Relaxed surfaces of Zr4N5 (I4/m)

Miller indices refer to the conventional cell with roughly a = 7.2 Å, c = 4.5 Å. A slab's termination, or an adsorbate's site, needn't be the most stable one. Unless it was free, the lattice is the bulk crystal's, which may come from another functional.

A (101) slab (15 N and 12 Zr atoms), relaxed in r2SCAN:
27
Lattice="5.5948 0 0 0.8902 5.5235 0 0 0 25.5639" pbc="T T F"
N 0.874 3.88 7.666
Zr 4.819 0.215 8.057
N 3.784 2.158 8.38
Zr 2.643 4.052 8.644
N 0.916 0.762 8.951
Zr 5.534 2.874 9.332
N 4.505 4.871 9.587
Zr 2.718 1.3 10.112
N 1.889 3.325 10.422
N 4.632 2.197 11.305
Zr 3.789 4.175 11.756
N 1.981 0.686 12.09
Zr 0.887 2.697 12.379
N 5.595 4.765 12.782
Zr 3.818 1.31 13.185
N 2.724 3.321 13.474
Zr 1.806 5.355 13.808
N 5.668 1.81 14.259
N 2.816 0.682 15.142
Zr 1.986 2.707 15.452
N 1.09 4.66 15.977
Zr 4.765 1.133 16.232
N 3.788 3.246 16.613
Zr 2.952 5.479 16.92
N 0.921 1.849 17.184
Zr 5.481 3.792 17.507
N 3.83 0.127 17.898
